Relaxed structures from a DFT study of the intrinsic stacking fault on (111) in a random fcc Cu0.75Pt0.25 alloy

They can include metastable forms and reference structures, such as a clean host or a free molecule. Learned potentials proposed many of the starting structures, and made any amorphous part.

The alloy (54 Cu and 18 Pt atoms), relaxed in r2SCAN:
72
Lattice="7.8288 -4.5199 0 0 9.0399 0 -1.3048 0.7533 12.8073" pbc="T T T"
Cu 5.224 1.534 1.015
Cu 6.503 3.746 1.001
Cu 3.962 3.797 1.035
Pt 3.978 -0.791 1.127
Cu 6.546 -0.743 1.096
Pt -0.02 1.451 1.08
Cu 2.645 1.532 1.076
Pt 1.352 3.805 1.101
Cu -0.022 6.017 1.059
Cu 2.641 6.011 1.122
Cu 5.234 5.976 1.115
Cu 1.272 8.218 1.1
Pt 6.561 2.282 3.109
Cu 6.523 -2.246 3.23
Pt 2.541 0.008 3.234
Cu 5.235 -0.017 3.211
Cu -0.045 0.052 3.223
Pt 3.881 2.36 3.217
Cu 0.039 4.494 3.212
Cu 5.239 4.579 3.217
Cu 1.343 6.725 3.189
Cu 3.969 6.737 3.247
Cu 1.267 2.298 3.265
Cu 2.632 4.576 3.251
Cu 6.523 -3.711 5.333
Cu 5.266 -1.575 5.323
Pt 6.544 0.681 5.289
Cu 3.879 0.769 5.347
Cu 0.052 2.979 5.328
Cu 5.199 3.062 5.344
Pt 0.028 7.588 5.33
Cu 1.302 0.813 5.366
Cu 2.601 3.041 5.378
Cu 1.353 5.235 5.353
Cu 3.948 5.225 5.353
Pt 2.7 7.464 5.401
Cu 0.037 1.508 7.439
Cu 2.562 1.546 7.428
Cu 1.347 3.82 7.437
Cu 3.924 -0.79 7.481
Pt 6.579 -0.824 7.488
Pt 5.126 1.538 7.478
Cu 3.857 3.812 7.501
Pt 6.491 3.868 7.528
Cu 0.02 6.041 7.499
Cu 2.605 6 7.517
Cu 5.155 6.031 7.478
Cu 1.295 8.288 7.458
Pt 2.565 -0.024 9.525
Cu 6.487 -2.326 9.631
Cu 6.493 2.273 9.608
Pt 1.271 2.372 9.557
Cu 0.023 4.599 9.634
Cu 2.618 4.574 9.612
Cu 1.286 6.747 9.566
Cu 3.925 6.72 9.583
Cu -0.05 9.061 9.616
Pt 5.254 -0.024 9.695
Cu 3.893 2.305 9.651
Cu 5.168 4.521 9.651
Cu 5.164 2.994 11.735
Cu -0.031 3.053 11.725
Cu 2.627 3.06 11.748
Cu 1.316 5.223 11.718
Cu 3.94 5.21 11.73
Cu 6.477 5.243 11.723
Pt 2.671 7.415 11.736
Pt -0.088 7.464 11.729
Cu 5.26 -1.559 11.759
Cu 6.496 0.709 11.788
Pt 1.271 0.819 11.772
Cu 3.933 0.76 11.771

The alloy (54 Cu and 18 Pt atoms), relaxed in r2SCAN:
72
Lattice="7.8288 -4.5199 0 0 9.0399 0 0 -1.5067 12.8114" pbc="T T T"
Pt 5.292 -1.485 1.03
Cu 6.533 0.805 1.018
Cu 0.027 3.012 1.024
Cu 1.317 5.304 1.045
Cu 6.504 -3.838 1.083
Cu 2.595 -1.531 1.062
Pt 1.236 0.718 1.13
Cu 3.936 0.787 1.062
Cu 5.25 3.004 1.081
Cu 7.778 2.98 1.1
Pt 2.654 3.056 1.063
Cu 3.967 5.248 1.068
Pt 0.04 4.559 3.114
Pt 3.891 -2.276 3.199
Cu 6.553 -2.298 3.175
Cu 1.347 2.235 3.226
Cu 3.915 2.317 3.245
Cu 6.53 2.331 3.219
Cu 2.648 4.502 3.203
Cu 5.258 4.486 3.204
Cu 1.279 6.861 3.177
Cu 7.81 -4.529 3.252
Cu 2.575 0.031 3.254
Pt 5.18 0.113 3.255
Cu 6.562 -3.831 5.318
Cu 2.619 -1.452 5.344
Cu 1.353 0.72 5.326
Pt 0.011 2.948 5.294
Pt 1.328 5.34 5.331
Cu 0 7.584 5.335
Cu 5.188 -1.497 5.35
Cu 3.9 0.794 5.387
Cu 6.501 0.809 5.365
Cu 2.648 2.983 5.358
Cu 5.244 2.967 5.351
Pt 3.998 5.211 5.399
Cu 1.349 -0.757 7.43
Cu 3.864 -0.709 7.419
Cu 2.648 1.56 7.44
Cu 5.241 -3.063 7.475
Pt 6.426 -0.73 7.493
Pt 0.053 1.426 7.491
Cu 5.164 1.553 7.509
Pt 7.796 1.602 7.538
Cu 3.909 3.74 7.521
Cu 1.321 3.779 7.492
Cu 6.459 3.763 7.474
Cu 2.603 6.026 7.46
Pt 3.892 -2.279 9.509
Cu 7.801 -4.604 9.634
Cu 7.794 0.006 9.618
Pt 2.588 0.11 9.559
Cu 1.333 2.332 9.627
Cu 3.927 2.312 9.615
Cu 5.238 4.448 9.587
Cu 2.583 4.486 9.558
Cu 1.265 6.8 9.61
Pt 6.577 -2.305 9.706
Cu 5.211 0.051 9.654
Cu 6.48 2.26 9.668
Pt 2.603 -1.474 11.744
Cu 5.236 -1.464 11.748
Cu 1.263 0.771 11.724
Cu 3.957 0.788 11.733
Cu 5.238 2.938 11.749
Cu 2.592 2.963 11.703
Pt 3.949 5.15 11.706
Pt 1.21 5.206 11.725
Cu 6.571 -3.871 11.757
Cu 7.812 -1.552 11.799
Cu 6.473 0.749 11.761
Cu 7.772 2.978 11.751

The alloy (54 Cu and 18 Pt atoms), relaxed in r2SCAN:
72
Lattice="7.8288 -4.5199 0 0 9.0399 0 1.3048 0.7533 12.8057" pbc="T T T"
Pt 5.331 -1.502 1.031
Cu 3.95 0.788 1.024
Cu 6.54 0.797 1.021
Cu 5.256 3.044 1.028
Cu 7.764 3.023 1.041
Cu 7.865 -1.483 1.091
Pt 1.232 0.745 1.128
Pt 2.665 3.066 1.071
Cu 6.507 5.238 1.083
Cu 1.313 5.254 1.057
Cu 3.962 5.271 1.1
Cu 2.572 7.484 1.06
Pt 3.872 -0.776 3.136
Pt 7.866 1.542 3.129
Cu 6.567 -0.747 3.202
Pt 5.173 1.607 3.194
Cu 1.321 3.734 3.194
Cu 3.924 3.836 3.232
Cu 6.522 3.835 3.206
Cu 2.635 5.987 3.16
Cu 5.245 6.003 3.197
Cu 1.254 8.348 3.238
Cu 7.793 -2.994 3.261
Cu 2.553 1.54 3.253
Cu 7.879 -1.566 5.326
Cu 3.925 0.792 5.341
Cu 6.507 0.808 5.326
Cu 2.677 2.969 5.325
Cu 7.785 3.053 5.341
Pt 1.34 5.187 5.3
Cu 6.531 5.245 5.349
Cu 3.967 5.251 5.343
Pt 5.31 -1.518 5.369
Cu 1.28 0.794 5.353
Cu 5.227 3.058 5.362
Pt 2.593 7.577 5.355
Cu 2.655 1.488 7.435
Cu 5.176 1.544 7.407
Cu 3.967 3.822 7.434
Cu 7.766 -3.019 7.48
Cu 3.91 -0.762 7.461
Cu 6.552 -0.801 7.466
Pt 7.745 1.52 7.493
Pt 1.379 3.678 7.506
Cu 6.47 3.812 7.487
Cu 2.632 6.027 7.509
Cu 5.216 6.021 7.502
Pt 1.265 8.372 7.559
Pt 5.201 -0.023 9.508
Cu 6.539 -2.333 9.588
Cu 2.57 0.006 9.617
Cu 1.279 2.166 9.636
Cu 6.514 2.305 9.636
Pt 3.889 2.362 9.556
Cu 2.643 4.586 9.641
Cu 5.23 4.569 9.598
Cu 3.894 6.743 9.564
Cu 1.271 6.774 9.624
Pt 7.884 -0.057 9.706
Cu 7.776 4.518 9.67
Pt 5.251 -1.629 11.717
Cu 1.247 0.72 11.749
Pt 3.905 0.781 11.742
Cu 6.541 0.785 11.741
Cu 2.573 3.038 11.737
Cu 5.264 3.049 11.716
Cu 7.776 3.002 11.738
Cu 3.903 5.221 11.711
Cu 6.541 5.206 11.74
Pt 2.512 7.45 11.733
Cu 7.886 -1.609 11.754
Cu 1.283 5.216 11.806

The alloy (54 Cu and 18 Pt atoms), relaxed in r2SCAN:
72
Lattice="7.8288 -4.5199 0 0 9.0399 0 -1.3048 0.7533 12.7938" pbc="T T T"
Cu 6.531 0.787 1.01
Cu 5.251 3.041 1.027
Cu 1.323 5.254 1.045
Cu -0.065 7.544 1.017
Pt 5.299 -1.512 1.073
Pt 1.216 0.746 1.144
Cu 3.93 0.78 1.053
Cu 0.021 3.045 1.097
Pt 2.656 3.063 1.08
Cu 6.497 5.24 1.081
Cu 3.954 5.261 1.103
Cu 2.56 7.483 1.078
Pt 0.042 6.051 3.085
Pt 3.835 -0.755 3.195
Cu 6.531 -0.761 3.192
Cu 1.254 -0.704 3.236
Pt 5.178 1.598 3.188
Cu 1.343 3.755 3.195
Cu 3.928 3.831 3.224
Cu 6.535 3.834 3.18
Cu 2.633 5.983 3.182
Cu 5.255 6.002 3.205
Cu -0.033 1.541 3.259
Cu 2.559 1.547 3.26
Cu 6.555 -2.334 5.338
Cu 5.204 -0.009 5.321
Cu 0.01 0.054 5.313
Cu 1.329 2.238 5.336
Cu 3.863 2.297 5.324
Cu 6.499 2.288 5.307
Pt 0.009 4.446 5.29
Cu 2.635 4.48 5.341
Cu 5.247 4.475 5.294
Cu 2.607 0.054 5.368
Pt 3.977 6.703 5.375
Pt 1.285 6.829 5.368
Cu 0.056 1.493 7.449
Pt 5.15 1.523 7.437
Cu 2.576 1.551 7.417
Cu 3.903 -0.794 7.454
Pt 6.557 -0.827 7.51
Cu 1.333 -0.742 7.457
Cu 1.351 3.806 7.454
Cu 3.887 3.814 7.472
Pt 6.558 3.818 7.464
Cu 0.029 6.022 7.503
Cu 2.612 6.029 7.521
Cu 5.196 5.99 7.533
Pt 2.596 -0.008 9.523
Cu 3.922 2.313 9.621
Cu 6.502 2.266 9.587
Pt 1.293 2.376 9.572
Cu 5.208 4.51 9.629
Cu 0.027 4.587 9.64
Cu 2.644 4.568 9.595
Cu 1.298 6.747 9.557
Cu 3.942 6.717 9.597
Cu -0.036 9.057 9.597
Cu 6.507 -2.326 9.654
Pt 5.265 -0.026 9.709
Pt 1.288 0.783 11.747
Cu -0.039 3.041 11.744
Cu 2.661 3.045 11.718
Cu 5.17 3.003 11.717
Cu 1.303 5.217 11.698
Cu 3.943 5.207 11.719
Cu 6.466 5.251 11.731
Pt 2.641 7.416 11.724
Pt -0.095 7.451 11.704
Cu 5.269 -1.586 11.764
Cu 6.509 0.703 11.794
Cu 3.922 0.787 11.76

The alloy (54 Cu and 18 Pt atoms), relaxed in r2SCAN:
72
Lattice="7.8288 -4.5199 0 0 9.0399 0 0 -1.5067 12.8022" pbc="T T T"
Cu 6.535 0.789 1.005
Cu 5.258 3.042 1.029
Cu 7.77 3.027 1.011
Cu 1.322 5.255 1.044
Cu 6.505 -3.801 1.079
Cu 2.572 -1.558 1.074
Pt 5.304 -1.512 1.068
Pt 1.229 0.749 1.13
Cu 3.944 0.788 1.052
Cu 0.026 3.046 1.087
Pt 2.659 3.071 1.082
Cu 3.96 5.262 1.104
Pt 0.044 6.06 3.083
Cu 5.262 -3.036 3.205
Cu 7.805 -2.974 3.244
Cu 6.534 -0.754 3.183
Cu 1.255 -0.687 3.22
Pt 3.845 -0.74 3.192
Pt 5.189 1.607 3.204
Cu 1.343 3.753 3.198
Cu 3.936 3.83 3.232
Cu 6.537 3.842 3.188
Cu 2.645 5.981 3.172
Cu 2.575 1.557 3.257
Cu 7.818 -4.456 5.322
Cu 6.553 -2.314 5.303
Cu 5.176 0.016 5.333
Cu 2.61 0.065 5.345
Cu 1.353 2.238 5.308
Cu 6.506 2.312 5.323
Pt 0.01 4.459 5.27
Cu 2.646 4.47 5.342
Cu 5.256 4.475 5.32
Pt 1.318 6.842 5.315
Pt 3.99 -2.329 5.363
Cu 3.903 2.286 5.363
Cu 6.461 -3.751 7.441
Cu 2.617 -1.473 7.431
Cu 1.344 0.775 7.412
Cu 3.875 0.788 7.432
Cu 3.906 5.182 7.442
Cu 5.209 -1.517 7.456
Pt 6.427 0.775 7.496
Pt 0.047 2.962 7.457
Cu 2.645 2.995 7.465
Cu 5.168 3.034 7.457
Pt 7.79 3.11 7.519
Cu 1.33 5.282 7.491
Pt 3.876 -2.317 9.508
Cu 2.602 4.453 9.545
Cu 5.213 0.022 9.646
Cu 7.816 0.01 9.595
Pt 2.584 0.091 9.573
Cu 1.32 2.3 9.643
Cu 3.943 2.285 9.596
Cu 5.243 4.448 9.571
Cu 1.244 6.767 9.598
Cu 7.804 -4.54 9.672
Pt 6.555 -2.288 9.677
Cu 6.506 2.255 9.661
Cu 6.481 0.74 11.724
Cu 3.966 0.777 11.731
Cu 2.613 2.948 11.697
Cu 5.248 2.944 11.734
Cu 7.778 2.991 11.736
Pt 3.958 5.143 11.724
Pt 1.224 5.186 11.713
Cu 6.576 -3.84 11.769
Cu 7.812 -1.56 11.788
Pt 2.609 -1.486 11.752
Cu 5.233 -1.487 11.759
Cu 1.276 0.778 11.753

The alloy (54 Cu and 18 Pt atoms), relaxed in r2SCAN:
72
Lattice="7.8288 -4.5199 0 0 9.0399 0 1.3048 0.7533 12.8105" pbc="T T T"
Cu 3.945 0.781 1.042
Cu 6.55 0.797 0.98
Cu 5.253 3.048 1.023
Cu 7.755 3.04 1.025
Cu 1.325 5.249 1.049
Pt 5.314 -1.504 1.075
Cu 7.859 -1.467 1.056
Pt 1.226 0.753 1.134
Pt 2.664 3.067 1.071
Cu 6.5 5.247 1.07
Cu 3.958 5.268 1.123
Cu 2.556 7.491 1.097
Pt 7.876 1.533 3.083
Cu 7.808 -2.976 3.243
Cu 6.548 -0.757 3.177
Pt 3.855 -0.744 3.195
Cu 2.584 1.551 3.246
Pt 5.195 1.603 3.184
Cu 1.354 3.746 3.19
Cu 3.941 3.824 3.228
Cu 6.537 3.842 3.19
Cu 2.651 5.978 3.181
Cu 5.267 6.004 3.213
Cu 1.257 8.351 3.225
Cu 6.563 -2.325 5.31
Pt 7.856 -0.078 5.259
Cu 5.187 0.017 5.322
Cu 2.617 0.052 5.342
Cu 1.371 2.221 5.303
Cu 6.507 2.312 5.314
Cu 2.663 4.476 5.344
Cu 5.253 4.478 5.334
Cu 7.824 4.577 5.323
Pt 1.329 6.833 5.315
Cu 3.917 2.283 5.355
Pt 4.001 6.714 5.376
Pt 7.907 -1.591 7.448
Cu 1.349 0.737 7.414
Cu 3.875 0.779 7.417
Pt 6.445 0.78 7.446
Cu 2.661 3.042 7.42
Cu 2.598 7.521 7.44
Cu 5.237 -1.551 7.452
Cu 5.166 3.053 7.471
Pt 7.792 3.109 7.511
Cu 3.907 5.245 7.504
Cu 1.327 5.281 7.49
Cu 6.457 5.275 7.466
Pt 3.867 -0.822 9.508
Cu 7.789 -3.1 9.617
Pt 6.599 -0.783 9.633
Cu 5.221 1.549 9.601
Cu 7.837 1.537 9.638
Pt 2.548 1.573 9.551
Cu 1.35 3.824 9.616
Cu 3.915 3.796 9.585
Cu 6.47 3.769 9.632
Cu 5.205 5.949 9.587
Cu 2.583 5.974 9.575
Cu 1.242 8.269 9.619
Cu 7.884 -1.56 11.747
Cu 1.237 0.75 11.744
Pt 3.924 0.799 11.748
Cu 6.555 0.785 11.746
Cu 2.597 3.044 11.737
Cu 5.246 3.036 11.703
Cu 7.759 3.021 11.716
Cu 1.258 5.215 11.721
Cu 3.892 5.205 11.696
Cu 6.518 5.21 11.739
Pt 5.229 -1.606 11.779
Pt 2.494 7.443 11.763

The alloy (54 Cu and 18 Pt atoms), relaxed in r2SCAN:
72
Lattice="7.8291 -4.5202 0 0 9.0403 0 -1.3049 0.7534 12.8042" pbc="T T T"
Pt 1.308 -0.66 1.045
Pt 1.302 3.671 1.031
Cu 5.254 -3.025 1.106
Cu 6.498 -0.797 1.116
Cu 3.952 -0.72 1.128
Cu -0.058 1.498 1.085
Cu 2.68 1.506 1.053
Cu 5.179 1.564 1.119
Cu 3.95 3.772 1.053
Cu 6.481 3.818 1.088
Pt -0.087 6.025 1.086
Cu 2.613 6.032 1.084
Cu 6.585 -2.261 3.211
Pt 4.016 -2.209 3.241
Cu 2.615 0.046 3.177
Cu 5.294 0.038 3.166
Cu -0.033 0.052 3.23
Cu 1.295 2.211 3.201
Cu 3.951 2.251 3.176
Cu 6.469 2.289 3.234
Cu -0.008 4.484 3.231
Pt 2.667 4.49 3.211
Cu 5.275 4.528 3.202
Pt 1.287 6.813 3.27
Cu 6.505 -3.727 5.344
Cu 5.264 -1.549 5.331
Pt 3.938 0.684 5.26
Cu 6.555 0.721 5.29
Cu 1.271 0.756 5.319
Cu -0.008 2.976 5.288
Cu 5.203 3.084 5.313
Pt 2.58 3.036 5.379
Cu 1.283 5.271 5.392
Cu 3.935 5.3 5.401
Cu 2.605 7.509 5.412
Pt -0.065 7.571 5.418
Pt 6.553 -0.843 7.401
Cu 3.889 -0.82 7.463
Cu -0.029 1.446 7.474
Pt 2.544 1.458 7.548
Pt 5.28 1.6 7.451
Cu 1.334 3.771 7.499
Cu 3.92 3.831 7.5
Cu 6.506 3.847 7.515
Cu 0.04 6.006 7.471
Cu 2.638 6 7.475
Cu 5.196 5.999 7.473
Cu 1.29 8.271 7.489
Cu 6.523 -2.33 9.606
Pt 5.177 -0.06 9.616
Cu -0.022 0.02 9.608
Cu 2.57 -0.016 9.646
Cu 3.888 2.304 9.59
Cu 6.539 2.296 9.601
Cu 2.669 4.496 9.626
Cu 5.221 4.557 9.556
Cu 3.931 6.714 9.595
Pt 1.313 6.79 9.57
Cu 1.301 2.206 9.655
Pt 0.065 4.438 9.651
Cu 6.532 -3.711 11.691
Cu 6.522 0.739 11.738
Cu 1.268 0.778 11.714
Cu -0.009 2.937 11.744
Cu 2.562 3.058 11.744
Pt 5.191 3.121 11.666
Cu -0.022 7.557 11.724
Cu 5.242 -1.533 11.78
Pt 3.862 0.804 11.803
Cu 1.312 5.242 11.758
Cu 3.922 5.301 11.754
Pt 2.604 7.486 11.81

The alloy (54 Cu and 18 Pt atoms), relaxed in r2SCAN:
72
Lattice="7.8291 -4.5202 0 0 9.0403 0 0 -1.5067 12.8119" pbc="T T T"
Cu 6.53 -3.741 1.034
Cu 7.772 -1.527 1.049
Pt 2.592 2.977 0.962
Cu 5.247 3.047 1.045
Pt 1.177 5.3 1.022
Cu 5.243 -1.516 1.107
Pt 2.577 -1.416 1.119
Cu 1.229 0.782 1.065
Cu 3.928 0.775 1.091
Cu 6.463 0.767 1.136
Cu 7.784 3.084 1.107
Cu 3.925 5.275 1.066
Cu 3.91 -2.224 3.193
Cu 6.583 -2.231 3.154
Cu 0.05 0.02 3.203
Cu 2.576 0.003 3.244
Cu 5.241 -0.027 3.188
Cu 7.763 -0.001 3.221
Cu 1.278 2.245 3.199
Pt 3.947 2.224 3.194
Cu 6.567 2.269 3.218
Pt 2.557 4.548 3.235
Pt 5.311 4.569 3.207
Cu 1.269 6.838 3.25
Cu 6.557 -3.816 5.325
Pt 5.242 -1.583 5.273
Cu 2.581 -1.496 5.341
Cu 1.295 0.736 5.289
Cu 6.511 0.822 5.317
Cu 0.026 2.982 5.285
Pt 3.895 0.789 5.39
Cu 2.588 3.019 5.388
Cu 5.239 3.043 5.392
Cu 7.807 3.059 5.353
Cu 3.905 5.241 5.389
Pt 1.242 5.317 5.418
Pt 0.026 1.409 7.393
Cu 5.194 -3.085 7.458
Cu 1.286 -0.814 7.476
Pt 6.595 -0.658 7.457
Cu 2.637 1.507 7.492
Cu 5.24 1.57 7.515
Cu 7.823 1.584 7.53
Cu 1.35 3.746 7.46
Cu 3.948 3.738 7.46
Cu 6.507 3.726 7.481
Cu 2.604 6.018 7.484
Pt 3.865 -0.795 7.565
Pt 6.494 -2.332 9.61
Cu 0.007 -0.085 9.61
Cu 5.228 0.036 9.621
Pt 1.374 2.177 9.633
Cu 3.979 2.229 9.602
Cu 6.546 2.266 9.598
Cu 5.252 4.432 9.58
Pt 2.633 4.527 9.555
Cu 0.032 4.551 9.609
Cu 1.296 6.801 9.624
Cu 3.88 -2.27 9.652
Cu 2.606 -0.059 9.659
Cu 7.818 -1.534 11.724
Cu 1.266 0.692 11.726
Cu 3.908 0.773 11.685
Pt 6.569 0.826 11.749
Cu 2.617 2.991 11.713
Cu 5.247 3.009 11.732
Cu 1.311 5.327 11.717
Cu 0.024 7.576 11.737
Cu 6.558 -3.818 11.765
Cu 2.575 -1.46 11.754
Pt 5.198 -1.479 11.804
Pt 3.946 5.211 11.76

The alloy (54 Cu and 18 Pt atoms), relaxed in r2SCAN:
72
Lattice="7.8291 -4.5202 0 0 9.0403 0 1.3049 0.7534 12.8069" pbc="T T T"
Pt 2.568 2.918 0.989
Cu 3.913 5.244 1.044
Pt 1.197 5.272 1.008
Cu 6.523 5.266 1.024
Cu 5.249 -1.491 1.082
Cu 7.767 -1.545 1.056
Cu 1.211 0.762 1.07
Cu 3.94 0.78 1.146
Cu 6.484 0.775 1.118
Cu 5.236 3.016 1.06
Cu 7.785 3.074 1.101
Pt 2.582 7.654 1.082
Cu 6.549 -0.733 3.148
Cu 7.865 -3.021 3.198
Cu 3.947 -0.698 3.24
Cu 2.579 1.46 3.214
Cu 5.24 1.491 3.19
Cu 7.781 1.529 3.181
Cu 1.26 3.728 3.197
Pt 3.919 3.701 3.17
Cu 6.567 3.774 3.186
Pt 2.55 6.054 3.235
Pt 5.311 6.065 3.182
Cu 1.262 8.344 3.233
Cu 7.826 -1.561 5.283
Pt 6.538 0.694 5.284
Cu 1.29 0.806 5.342
Cu 3.902 0.791 5.335
Cu 2.585 2.999 5.29
Cu 7.839 3.082 5.315
Cu 1.317 5.239 5.331
Cu 5.241 -1.533 5.37
Pt 5.232 3.088 5.39
Cu 3.923 5.31 5.375
Cu 6.569 5.312 5.368
Pt 2.611 7.613 5.42
Pt 1.313 3.662 7.4
Cu 5.257 6.005 7.442
Cu 7.814 -3.058 7.471
Cu 6.496 -0.818 7.459
Cu 3.926 -0.742 7.5
Cu 2.593 1.45 7.468
Pt 7.894 1.611 7.474
Cu 3.933 3.782 7.479
Cu 6.556 3.839 7.523
Cu 2.651 6.013 7.453
Cu 1.316 8.363 7.523
Pt 5.171 1.494 7.575
Pt 3.937 6.781 9.545
Cu 6.558 -2.354 9.571
Pt 7.79 -0.073 9.615
Cu 2.602 0.022 9.623
Cu 1.311 2.173 9.605
Cu 6.528 2.303 9.628
Pt 2.67 4.443 9.631
Cu 5.276 4.489 9.594
Cu 7.856 4.526 9.593
Cu 1.336 6.815 9.617
Cu 5.182 -0.002 9.653
Cu 3.904 2.211 9.665
Pt 5.255 -1.574 11.746
Cu 1.325 0.794 11.735
Cu 3.874 0.81 11.748
Cu 2.553 2.952 11.723
Cu 5.204 3.037 11.699
Pt 7.865 3.092 11.748
Cu 1.284 5.238 11.725
Cu 3.925 5.228 11.72
Cu 6.546 5.263 11.725
Cu 2.617 7.583 11.718
Cu 7.857 -1.563 11.758
Pt 6.492 0.791 11.812

The alloy (54 Cu and 18 Pt atoms), relaxed in r2SCAN:
72
Lattice="7.8291 -4.5202 0 0 9.0403 0 -1.3049 0.7534 12.8178" pbc="T T T"
Cu 6.531 -3.767 1.036
Pt 2.584 2.936 0.996
Cu 5.245 3.022 1.045
Pt 1.19 5.279 1.027
Cu 3.935 5.267 1.034
Cu 5.256 -1.484 1.077
Pt 2.57 -1.382 1.062
Cu 1.215 0.772 1.069
Cu 3.931 0.791 1.114
Cu 6.485 0.785 1.113
Cu -0.049 2.983 1.064
Cu -0.048 7.596 1.092
Cu 6.591 -0.716 3.142
Pt 5.325 -2.955 3.193
Cu 1.26 -0.693 3.218
Cu 3.912 -0.699 3.161
Cu 0.048 1.52 3.201
Cu 2.569 1.481 3.19
Cu 5.255 1.508 3.159
Cu 1.289 3.739 3.207
Pt 3.979 3.752 3.153
Cu 6.579 3.778 3.192
Cu -0.051 6.048 3.209
Pt 2.599 6.06 3.224
Pt 5.235 -0.058 5.236
Cu 6.564 -2.304 5.324
Cu -0.02 0.032 5.328
Cu 2.57 0.008 5.311
Cu 1.254 2.259 5.324
Pt 3.859 2.295 5.317
Cu 6.512 2.298 5.303
Cu 0.028 4.483 5.292
Cu 2.59 4.532 5.366
Cu 5.253 4.543 5.367
Cu 3.923 6.749 5.39
Pt 1.26 6.808 5.381
Pt 6.572 -0.844 7.448
Cu 1.334 3.788 7.442
Cu 3.884 -0.808 7.466
Cu -0.043 1.435 7.47
Pt 2.515 1.493 7.533
Pt 5.251 1.57 7.503
Cu 3.92 3.815 7.49
Cu 6.544 3.793 7.463
Cu 0.026 6.024 7.476
Cu 2.652 6.006 7.469
Cu 5.22 5.965 7.483
Cu 1.265 8.294 7.481
Cu 6.538 -2.348 9.638
Pt 5.193 -0.082 9.649
Cu -0.018 0.017 9.613
Cu 2.573 0.009 9.637
Cu 3.902 2.293 9.628
Cu 6.553 2.284 9.619
Cu 2.675 4.49 9.582
Cu 5.248 4.512 9.569
Cu 3.954 6.686 9.575
Pt 1.328 6.793 9.563
Cu 1.291 2.206 9.66
Pt 0.083 4.44 9.663
Cu 6.546 -3.728 11.742
Cu 6.51 0.724 11.749
Cu 1.264 0.807 11.736
Cu 2.59 3.047 11.692
Pt 5.255 3.096 11.738
Cu 1.326 5.245 11.745
Cu 3.946 5.268 11.722
Pt 2.656 7.477 11.744
Cu 0.004 7.578 11.719
Cu 5.253 -1.563 11.785
Pt 3.883 0.8 11.818
Cu -0.046 2.955 11.751

The alloy (54 Cu and 18 Pt atoms), relaxed in r2SCAN:
72
Lattice="7.8291 -4.5202 0 0 9.0403 0 0 -1.5067 12.7992" pbc="T T T"
Cu 6.53 -3.763 1.036
Pt 2.584 2.93 1.007
Pt 1.188 5.279 1.031
Cu 5.259 -1.487 1.086
Cu 7.779 -1.537 1.057
Pt 2.575 -1.389 1.083
Cu 1.223 0.769 1.069
Cu 3.94 0.782 1.115
Cu 6.484 0.783 1.12
Cu 5.242 3.021 1.065
Cu 7.785 3.08 1.109
Cu 3.922 5.261 1.05
Cu 6.583 -0.72 3.146
Pt 5.31 -2.966 3.194
Cu 1.258 -0.689 3.23
Cu 3.92 -0.709 3.182
Cu 0.038 1.51 3.178
Cu 2.584 1.466 3.187
Cu 5.257 1.5 3.18
Cu 7.769 1.534 3.214
Cu 1.279 3.738 3.191
Pt 3.963 3.738 3.182
Cu 6.569 3.778 3.201
Pt 2.577 6.055 3.256
Cu 1.294 2.225 5.24
Cu 7.8 -4.48 5.326
Cu 6.561 -2.297 5.293
Pt 5.25 -0.062 5.258
Cu 2.582 0.005 5.309
Cu 6.51 2.319 5.316
Cu 0.029 4.504 5.267
Cu 3.912 -2.282 5.39
Pt 3.888 2.278 5.352
Cu 2.581 4.519 5.377
Cu 5.233 4.546 5.373
Pt 1.243 6.833 5.404
Pt 0.055 2.943 7.349
Cu 6.503 -3.809 7.426
Cu 5.211 -1.553 7.436
Cu 1.278 0.66 7.428
Cu 3.947 5.278 7.448
Cu 2.589 -1.563 7.519
Pt 3.853 0.692 7.544
Pt 6.583 0.814 7.494
Cu 2.642 3.029 7.45
Cu 5.229 3.061 7.491
Cu 7.806 3.063 7.515
Cu 1.348 5.284 7.46
Cu 7.826 -4.583 9.614
Pt 6.49 -2.307 9.573
Cu 3.891 -2.214 9.576
Cu 2.586 -0.081 9.648
Cu 5.221 0.026 9.631
Pt 1.372 2.163 9.624
Cu 3.975 2.248 9.63
Cu 6.548 2.3 9.623
Cu 0.019 4.511 9.606
Cu 5.26 4.468 9.574
Pt 2.635 4.554 9.559
Cu 1.272 6.796 9.613
Cu 2.571 -1.469 11.721
Cu 7.824 -1.542 11.718
Cu 1.264 0.697 11.733
Cu 3.896 0.771 11.695
Pt 6.567 0.834 11.747
Cu 2.623 2.978 11.73
Cu 5.247 3.013 11.73
Pt 3.957 5.217 11.745
Cu 1.31 5.315 11.717
Cu 0.021 7.58 11.744
Cu 6.557 -3.805 11.756
Pt 5.199 -1.475 11.799
